Relaxed structures from a DFT study of W on Ir's site at the 1/2⟨110⟩ 60° dislocation in Ir (Fm-3m)

They can include metastable forms and reference structures, such as a clean host or a free molecule. Learned potentials proposed many of the starting structures, and made any amorphous part.

The defect in the dipole's cell (Ir629W), relaxed in PBEsol with the first 420 atoms held:
630
Lattice="41.2196 0 -0.6772 1.2199 26.5685 0.7014 0 0 8.1259" pbc="T T T"
Ir 24.336 1.26 -0.314
Ir 35.643 3.057 -0.193
Ir 30.854 3.17 -0.224
Ir 26.027 3.374 -0.24
Ir 32.51 5.323 -0.163
Ir 27.737 5.492 -0.171
Ir 22.82 5.698 -0.175
Ir 40.429 3.069 -0.131
Ir 37.247 5.254 -0.142
Ir 34.148 7.5 -0.118
Ir 38.822 7.468 -0.115
Ir 29.502 7.641 -0.119
Ir 24.94 7.872 -0.109
Ir 20.484 8.04 -0.073
Ir 26.536 10.019 -0.053
Ir 16.011 7.983 0.024
Ir 21.998 10.23 -0.01
Ir 23.564 12.403 0.025
Ir 17.475 10.246 0.074
Ir 19.005 12.484 0.07
Ir 15.953 14.682 0.139
Ir 20.551 14.695 0.09
Ir 22.118 16.889 0.12
Ir 12.946 10.178 0.213
Ir 14.444 12.432 0.158
Ir 11.351 14.57 0.23
Ir 23.715 19.074 0.159
Ir 11.497 7.925 0.259
Ir 9.859 12.287 0.304
Ir 23.893 25.694 0.313
Ir 8.376 9.992 0.387
Ir 5.27 12.09 0.448
Ir 6.76 14.384 0.36
Ir 2.274 7.549 0.544
Ir 6.922 7.704 0.468
Ir 3.773 9.811 0.503
Ir 2.463 0.949 0.604
Ir 3.997 3.19 0.607
Ir 0.762 5.301 0.563
Ir 5.506 5.436 0.586
Ir 7.292 1.122 0.678
Ir 8.803 3.365 0.669
Ir 10.305 5.602 0.677
Ir 12.145 1.304 0.775
Ir 17.028 1.386 0.948
Ir 13.699 3.519 0.879
Ir 21.9 1.357 1.022
Ir 18.641 3.585 1.041
Ir 26.766 1.15 1.052
Ir 33.252 3.097 1.143
Ir 28.447 3.265 1.122
Ir 23.597 3.489 1.104
Ir 15.245 5.711 1.092
Ir 38.034 3.048 1.187
Ir 34.88 5.274 1.2
Ir 39.614 5.263 1.228
Ir 30.131 5.398 1.186
Ir 25.317 5.599 1.183
Ir 20.22 5.746 1.175
Ir 36.484 7.469 1.239
Ir 41.159 7.496 1.235
Ir 31.819 7.558 1.235
Ir 27.206 7.746 1.238
Ir 18.258 8.008 1.315
Ir 22.705 7.995 1.259
Ir 24.265 10.141 1.319
Ir 19.733 10.259 1.379
Ir 25.842 12.299 1.363
Ir 21.284 12.469 1.398
Ir 22.851 14.649 1.43
Ir 5.482 23.209 1.39
Ir 6.988 25.452 1.382
Ir 13.752 7.978 1.495
Ir 15.216 10.219 1.49
Ir 16.726 12.467 1.462
Ir 13.652 14.636 1.533
Ir 18.251 14.704 1.465
Ir 15.171 16.891 1.512
Ir 19.802 16.921 1.481
Ir 12.038 19.034 1.535
Ir 16.707 19.131 1.51
Ir 21.382 19.122 1.511
Ir 8.789 21.141 1.481
Ir 13.537 21.285 1.504
Ir 18.272 21.353 1.531
Ir 10.291 23.387 1.456
Ir 15.081 23.522 1.514
Ir 11.82 25.629 1.454
Ir 12.154 12.372 1.579
Ir 9.054 14.484 1.645
Ir 10.546 16.768 1.584
Ir 7.398 18.868 1.626
Ir 23.007 21.306 1.554
Ir 24.653 23.467 1.613
Ir 19.867 23.557 1.579
Ir 16.652 25.742 1.564
Ir 21.483 25.749 1.647
Ir 9.222 7.81 1.74
Ir 10.664 10.097 1.656
Ir 7.565 12.187 1.735
Ir 5.95 16.577 1.71
Ir 26.309 25.604 1.682
Ir 6.079 9.893 1.807
Ir 4.466 14.286 1.794
Ir 0.049 0.886 1.904
Ir 1.602 3.119 1.934
Ir 3.131 5.362 1.928
Ir 4.603 7.618 1.871
Ir 1.461 9.747 1.895
Ir 2.972 12.011 1.86
Ir 4.875 1.031 1.997
Ir 6.399 3.274 1.99
Ir 7.892 5.521 1.958
Ir 9.719 1.218 2.072
Ir 11.224 3.461 2.081
Ir 14.583 1.353 2.225
Ir 19.468 1.397 2.347
Ir 16.165 3.555 2.34
Ir 12.782 5.647 2.277
Ir 24.336 1.26 2.395
Ir 21.138 3.581 2.435
Ir 35.643 3.057 2.515
Ir 30.854 3.17 2.485
Ir 26.027 3.374 2.469
Ir 32.51 5.323 2.546
Ir 27.737 5.492 2.538
Ir 17.706 5.741 2.507
Ir 22.82 5.698 2.534
Ir 40.429 3.069 2.577
Ir 37.247 5.254 2.567
Ir 34.148 7.5 2.59
Ir 38.822 7.468 2.594
Ir 29.502 7.641 2.589
Ir 24.94 7.872 2.6
Ir 20.484 8.04 2.636
Ir 16.011 7.983 2.732
Ir 26.536 10.019 2.656
Ir 21.998 10.23 2.698
Ir 23.564 12.403 2.733
Ir 4.559 25.355 2.693
Ir 17.475 10.246 2.783
Ir 19.005 12.484 2.778
Ir 15.953 14.682 2.848
Ir 20.551 14.695 2.799
Ir 17.486 16.921 2.847
Ir 22.118 16.889 2.828
Ir 6.395 21.055 2.807
Ir 11.166 21.22 2.848
Ir 7.888 23.301 2.78
Ir 12.688 23.464 2.837
Ir 9.407 25.544 2.772
Ir 12.946 10.178 2.922
Ir 14.444 12.432 2.867
Ir 11.351 14.57 2.938
Ir 12.857 16.839 2.896
Ir 9.711 18.96 2.923
Ir 14.371 19.093 2.871
Ir 19.045 19.142 2.863
Ir 23.715 19.074 2.867
Ir 15.905 21.333 2.87
Ir 20.639 21.343 2.898
Ir 17.475 23.554 2.904
Ir 14.233 25.7 2.857
Ir 11.497 7.925 2.968
Ir 9.859 12.287 3.013
Ir 8.244 16.68 2.993
Ir 22.258 23.529 2.953
Ir 23.893 25.694 3.022
Ir 19.07 25.762 2.969
Ir 8.376 9.992 3.096
Ir 6.76 14.384 3.069
Ir 5.106 18.754 3.079
Ir 6.922 7.704 3.177
Ir 3.773 9.811 3.212
Ir 5.27 12.09 3.156
Ir 2.463 0.949 3.312
Ir 3.997 3.19 3.316
Ir 0.762 5.301 3.272
Ir 5.506 5.436 3.295
Ir 2.274 7.549 3.253
Ir 7.292 1.122 3.386
Ir 8.803 3.365 3.377
Ir 10.305 5.602 3.386
Ir 12.145 1.304 3.484
Ir 13.699 3.519 3.587
Ir 17.028 1.386 3.657
Ir 21.9 1.357 3.731
Ir 18.641 3.585 3.749
Ir 26.766 1.15 3.761
Ir 28.447 3.265 3.831
Ir 23.597 3.489 3.813
Ir 15.245 5.711 3.801
Ir 38.034 3.048 3.895
Ir 33.252 3.097 3.852
Ir 34.88 5.274 3.908
Ir 39.614 5.263 3.937
Ir 30.131 5.398 3.894
Ir 25.317 5.599 3.892
Ir 20.22 5.746 3.883
Ir 36.484 7.469 3.947
Ir 41.159 7.496 3.944
Ir 31.819 7.558 3.943
Ir 27.206 7.746 3.947
Ir 18.258 8.008 4.023
Ir 22.705 7.995 3.968
Ir 24.265 10.141 4.028
Ir 19.733 10.259 4.088
Ir 25.842 12.299 4.071
Ir 21.284 12.469 4.106
Ir 22.851 14.649 4.139
Ir 5.482 23.209 4.098
Ir 6.988 25.452 4.091
Ir 13.752 7.978 4.203
Ir 15.216 10.219 4.199
Ir 16.726 12.467 4.17
Ir 13.652 14.636 4.241
Ir 18.251 14.704 4.174
Ir 15.171 16.891 4.221
Ir 19.802 16.921 4.19
Ir 12.038 19.034 4.244
Ir 16.707 19.132 4.218
Ir 21.382 19.122 4.219
Ir 8.789 21.141 4.19
Ir 13.537 21.285 4.213
Ir 18.272 21.353 4.239
Ir 10.291 23.387 4.164
Ir 15.081 23.522 4.222
Ir 11.82 25.629 4.163
Ir 12.154 12.372 4.288
Ir 10.546 16.768 4.292
Ir 7.398 18.868 4.335
Ir 23.007 21.306 4.263
Ir 24.653 23.467 4.322
Ir 19.867 23.557 4.287
Ir 16.652 25.742 4.273
Ir 9.222 7.81 4.449
Ir 10.664 10.097 4.365
Ir 7.565 12.187 4.444
Ir 9.054 14.484 4.353
Ir 5.95 16.577 4.419
Ir 26.309 25.604 4.39
Ir 21.483 25.749 4.355
Ir 6.079 9.893 4.516
Ir 4.466 14.286 4.503
Ir 0.049 0.886 4.613
Ir 1.602 3.119 4.642
Ir 3.131 5.362 4.637
Ir 4.603 7.618 4.579
Ir 1.461 9.747 4.604
Ir 2.972 12.011 4.569
Ir 4.875 1.031 4.705
Ir 6.399 3.274 4.699
Ir 7.892 5.521 4.667
Ir 9.719 1.218 4.78
Ir 11.224 3.461 4.79
Ir 14.583 1.353 4.933
Ir 16.165 3.555 5.048
Ir 12.782 5.647 4.985
Ir 24.336 1.26 5.103
Ir 19.468 1.397 5.056
Ir 21.138 3.581 5.144
Ir 35.643 3.057 5.224
Ir 30.854 3.17 5.194
Ir 26.027 3.374 5.178
Ir 27.737 5.492 5.246
Ir 17.706 5.741 5.216
Ir 22.82 5.698 5.243
Ir 40.429 3.069 5.286
Ir 32.51 5.323 5.254
Ir 37.247 5.254 5.275
Ir 34.148 7.5 5.299
Ir 38.822 7.468 5.302
Ir 29.502 7.641 5.298
Ir 24.94 7.872 5.308
Ir 20.484 8.04 5.344
Ir 16.011 7.983 5.441
Ir 26.536 10.019 5.365
Ir 21.998 10.23 5.407
Ir 23.564 12.403 5.442
Ir 4.559 25.355 5.402
Ir 17.475 10.246 5.492
Ir 19.005 12.484 5.487
Ir 20.551 14.695 5.508
Ir 22.118 16.889 5.537
Ir 6.395 21.055 5.516
Ir 7.888 23.301 5.489
Ir 12.688 23.464 5.546
Ir 9.407 25.544 5.481
Ir 12.946 10.178 5.63
Ir 14.444 12.432 5.576
Ir 11.351 14.57 5.647
Ir 15.953 14.682 5.556
Ir 12.857 16.839 5.605
Ir 17.486 16.921 5.556
Ir 9.711 18.96 5.631
Ir 14.371 19.093 5.58
Ir 19.045 19.142 5.572
Ir 23.715 19.074 5.576
Ir 11.166 21.22 5.557
Ir 15.905 21.333 5.579
Ir 20.639 21.343 5.607
Ir 17.475 23.554 5.613
Ir 14.233 25.7 5.565
Ir 11.497 7.925 5.676
Ir 9.859 12.287 5.722
Ir 8.244 16.68 5.702
Ir 22.258 23.529 5.662
Ir 23.893 25.694 5.73
Ir 19.07 25.762 5.678
Ir 8.376 9.992 5.804
Ir 6.76 14.384 5.778
Ir 5.106 18.754 5.788
Ir 6.922 7.704 5.885
Ir 3.773 9.811 5.921
Ir 5.27 12.09 5.865
Ir 2.463 0.949 6.021
Ir 3.997 3.19 6.024
Ir 0.762 5.301 5.981
Ir 5.506 5.436 6.003
Ir 2.274 7.549 5.961
Ir 7.292 1.122 6.095
Ir 8.803 3.365 6.086
Ir 10.305 5.602 6.094
Ir 12.145 1.304 6.192
Ir 13.699 3.519 6.296
Ir 17.028 1.386 6.366
Ir 21.9 1.357 6.439
Ir 26.766 1.15 6.47
Ir 28.447 3.265 6.539
Ir 23.597 3.489 6.521
Ir 18.641 3.585 6.458
Ir 15.245 5.711 6.509
Ir 38.034 3.048 6.604
Ir 33.252 3.097 6.561
Ir 34.88 5.274 6.617
Ir 39.614 5.263 6.645
Ir 30.131 5.398 6.603
Ir 25.317 5.599 6.6
Ir 20.22 5.746 6.592
Ir 36.484 7.469 6.656
Ir 41.159 7.496 6.652
Ir 31.819 7.558 6.652
Ir 27.206 7.746 6.655
Ir 18.258 8.008 6.732
Ir 22.705 7.995 6.677
Ir 24.265 10.141 6.737
Ir 19.733 10.259 6.796
Ir 25.842 12.299 6.78
Ir 21.284 12.469 6.815
Ir 22.851 14.649 6.848
Ir 5.482 23.209 6.807
Ir 6.988 25.452 6.799
Ir 13.752 7.978 6.912
Ir 15.216 10.219 6.908
Ir 16.726 12.467 6.879
Ir 18.251 14.704 6.882
Ir 15.171 16.891 6.929
Ir 19.802 16.921 6.899
Ir 16.707 19.132 6.927
Ir 21.382 19.122 6.928
Ir 8.789 21.141 6.899
Ir 13.537 21.285 6.922
Ir 18.272 21.353 6.948
Ir 10.291 23.387 6.873
Ir 15.081 23.522 6.931
Ir 11.82 25.629 6.871
Ir 12.154 12.372 6.997
Ir 13.652 14.636 6.95
Ir 10.546 16.768 7.001
Ir 7.398 18.868 7.043
Ir 12.038 19.034 6.952
Ir 23.007 21.306 6.971
Ir 24.653 23.467 7.03
Ir 19.867 23.557 6.996
Ir 16.652 25.742 6.982
Ir 10.664 10.097 7.074
Ir 9.054 14.484 7.062
Ir 5.95 16.577 7.128
Ir 26.309 25.604 7.099
Ir 21.483 25.749 7.064
Ir 9.222 7.81 7.158
Ir 6.079 9.893 7.224
Ir 7.565 12.187 7.153
Ir 4.466 14.286 7.211
Ir 0.049 0.886 7.322
Ir 3.131 5.362 7.346
Ir 4.603 7.618 7.288
Ir 1.461 9.747 7.313
Ir 2.972 12.011 7.277
Ir 4.875 1.031 7.414
Ir 1.602 3.119 7.351
Ir 6.399 3.274 7.407
Ir 7.892 5.521 7.376
Ir 9.719 1.218 7.489
Ir 11.224 3.461 7.498
Ir 14.583 1.353 7.642
Ir 12.782 5.647 7.694
Ir 19.468 1.397 7.765
Ir 16.165 3.555 7.757
Ir 21.138 3.581 7.852
Ir 17.706 5.741 7.925
Ir 4.559 25.355 8.11
Ir 6.395 21.055 8.225
Ir 7.888 23.301 8.198
Ir 9.407 25.544 8.19
Ir 12.857 16.839 8.313
Ir 17.486 16.921 8.265
Ir 9.711 18.96 8.34
Ir 14.371 19.093 8.289
Ir 19.045 19.142 8.28
Ir 11.166 21.22 8.266
Ir 15.905 21.333 8.287
Ir 20.639 21.343 8.316
Ir 12.688 23.464 8.254
Ir 17.475 23.554 8.321
Ir 14.233 25.7 8.274
Ir 8.244 16.68 8.411
Ir 22.258 23.529 8.371
Ir 19.07 25.762 8.387
Ir 5.106 18.754 8.497
Ir 34.021 0.874 -0.26
Ir 29.193 1.037 -0.292
Ir 38.854 0.859 -0.19
Ir 35.734 9.694 -0.084
Ir 40.365 9.703 -0.111
Ir 31.114 9.808 -0.073
Ir 37.291 11.904 -0.062
Ir 38.817 14.141 -0.054
Ir 40.333 16.384 -0.073
Ir 41.803 18.628 -0.055
Ir 32.694 11.981 -0.034
Ir 28.116 12.178 -0.008
Ir 34.265 14.166 0.004
Ir 29.702 14.344 0.034
Ir 35.809 16.387 0.047
Ir 25.143 14.569 0.064
Ir 31.277 16.497 0.082
Ir 26.722 16.737 0.108
Ir 32.84 18.623 0.128
Ir 37.292 18.596 0.104
Ir 28.33 18.898 0.159
Ir 35.319 20.882 0.183
Ir 30.189 21.04 0.213
Ir 25.383 21.24 0.206
Ir 40.249 20.883 0.267
Ir 36.871 23.041 0.348
Ir 31.911 23.142 0.291
Ir 27.059 23.378 0.269
Ir 28.735 25.495 0.339
Ir 3.662 16.477 0.445
Ir 38.479 25.227 0.429
Ir 33.602 25.275 0.369
Ir 2.17 14.211 0.516
Ir 41.787 23.076 0.467
Ir 0.67 11.953 0.553
Ir 31.61 0.941 1.074
Ir 36.436 0.851 1.121
Ir 33.421 9.737 1.276
Ir 38.051 9.682 1.259
Ir 28.819 9.907 1.289
Ir 34.991 11.931 1.308
Ir 39.589 11.918 1.265
Ir 30.4 12.07 1.333
Ir 36.542 14.134 1.332
Ir 41.1 14.162 1.254
Ir 38.075 16.364 1.337
Ir 3.974 20.984 1.345
Ir 2.135 25.279 1.272
Ir 31.972 14.213 1.374
Ir 27.427 14.463 1.405
Ir 33.553 16.412 1.415
Ir 39.545 18.625 1.396
Ir 29.007 16.625 1.45
Ir 24.425 16.827 1.468
W 35.043 18.643 1.478
Ir 30.605 18.775 1.506
Ir 26.033 19 1.513
Ir 32.712 20.921 1.563
Ir 37.795 20.873 1.586
Ir 27.773 21.15 1.564
Ir 29.476 23.268 1.631
Ir 34.375 23.047 1.662
Ir 39.332 23.05 1.742
Ir 36.038 25.224 1.746
Ir 31.164 25.38 1.704
Ir 40.917 25.245 1.847
Ir 1.383 16.41 1.886
Ir 2.837 18.653 1.852
Ir 34.022 0.874 2.448
Ir 29.193 1.038 2.416
Ir 1.48 20.936 2.425
Ir 38.853 0.858 2.52
Ir 35.734 9.695 2.623
Ir 40.366 9.703 2.598
Ir 31.114 9.807 2.636
Ir 37.29 11.905 2.642
Ir 40.333 16.383 2.636
Ir 41.804 18.626 2.649
Ir 32.693 11.979 2.678
Ir 28.116 12.178 2.701
Ir 38.817 14.141 2.657
Ir 34.264 14.167 2.709
Ir 29.703 14.344 2.745
Ir 35.81 16.384 2.724
Ir 3.048 23.115 2.666
Ir 25.143 14.569 2.772
Ir 31.276 16.495 2.788
Ir 26.722 16.737 2.815
Ir 37.294 18.593 2.793
Ir 32.839 18.62 2.853
Ir 28.331 18.898 2.863
Ir 35.303 20.881 2.938
Ir 30.192 21.041 2.916
Ir 25.383 21.24 2.915
Ir 40.248 20.884 2.979
Ir 31.913 23.146 2.991
Ir 27.058 23.378 2.978
Ir 28.735 25.495 3.047
Ir 36.865 23.036 3.05
Ir 38.479 25.227 3.138
Ir 33.603 25.276 3.07
Ir 2.17 14.211 3.225
Ir 3.663 16.477 3.154
Ir 41.787 23.074 3.177
Ir 0.67 11.953 3.261
Ir 36.434 0.849 3.83
Ir 31.611 0.939 3.783
Ir 33.421 9.735 3.984
Ir 38.049 9.686 3.969
Ir 28.818 9.903 3.998
Ir 34.99 11.925 4.016
Ir 39.59 11.916 3.973
Ir 30.399 12.069 4.043
Ir 36.545 14.117 4.048
Ir 41.101 14.162 3.962
Ir 2.135 25.279 3.981
Ir 31.983 14.234 4.081
Ir 27.427 14.462 4.114
Ir 33.548 16.4 4.127
Ir 38.07 16.365 4.051
Ir 39.552 18.625 4.111
Ir 3.976 20.984 4.054
Ir 29.005 16.625 4.159
Ir 24.424 16.827 4.177
Ir 35.067 18.567 4.156
Ir 30.591 18.782 4.225
Ir 26.033 19 4.223
Ir 32.662 20.933 4.273
Ir 37.789 20.866 4.295
Ir 27.777 21.151 4.271
Ir 29.477 23.271 4.339
Ir 34.345 23.06 4.377
Ir 31.166 25.379 4.41
Ir 39.323 23.049 4.451
Ir 36.035 25.222 4.455
Ir 1.383 16.41 4.595
Ir 2.837 18.653 4.562
Ir 40.914 25.243 4.556
Ir 29.193 1.037 5.125
Ir 1.489 20.938 5.134
Ir 34.021 0.876 5.157
Ir 38.85 0.856 5.227
Ir 35.734 9.692 5.332
Ir 40.367 9.703 5.306
Ir 31.114 9.807 5.345
Ir 40.335 16.378 5.343
Ir 37.291 11.906 5.352
Ir 32.692 11.981 5.385
Ir 28.117 12.18 5.41
Ir 38.823 14.138 5.364
Ir 34.263 14.16 5.421
Ir 41.799 18.629 5.361
Ir 3.051 23.116 5.375
Ir 29.706 14.346 5.453
Ir 25.143 14.569 5.481
Ir 35.815 16.36 5.45
Ir 31.28 16.507 5.498
Ir 26.721 16.738 5.525
Ir 37.286 18.599 5.515
Ir 32.853 18.645 5.553
Ir 28.329 18.898 5.575
Ir 35.23 20.864 5.62
Ir 30.189 21.048 5.628
Ir 25.387 21.241 5.623
Ir 40.247 20.89 5.686
Ir 31.903 23.151 5.704
Ir 27.06 23.379 5.687
Ir 36.834 23.022 5.759
Ir 38.467 25.218 5.847
Ir 33.6 25.277 5.783
Ir 28.734 25.496 5.756
Ir 2.17 14.211 5.933
Ir 3.663 16.476 5.862
Ir 41.791 23.075 5.885
Ir 0.669 11.953 5.97
Ir 36.433 0.849 6.538
Ir 31.611 0.939 6.491
Ir 33.421 9.735 6.693
Ir 38.049 9.687 6.675
Ir 28.818 9.903 6.706
Ir 34.991 11.923 6.726
Ir 39.589 11.916 6.683
Ir 36.545 14.115 6.742
Ir 41.101 14.162 6.673
Ir 2.136 25.28 6.689
Ir 30.399 12.069 6.751
Ir 31.982 14.236 6.794
Ir 27.426 14.462 6.822
Ir 33.549 16.403 6.83
Ir 38.071 16.364 6.754
Ir 39.554 18.62 6.799
Ir 3.974 20.984 6.762
Ir 29.005 16.624 6.867
Ir 24.424 16.827 6.886
Ir 35.063 18.579 6.914
Ir 30.592 18.778 6.914
Ir 26.033 18.999 6.929
Ir 32.652 20.929 6.981
Ir 37.796 20.867 7.004
Ir 27.776 21.15 6.982
Ir 29.477 23.27 7.049
Ir 34.339 23.058 7.077
Ir 31.167 25.378 7.123
Ir 39.332 23.05 7.157
Ir 36.032 25.22 7.163
Ir 1.383 16.411 7.303
Ir 2.837 18.652 7.267
Ir 40.916 25.245 7.264
Ir 1.489 20.937 7.844
Ir 3.05 23.116 8.084
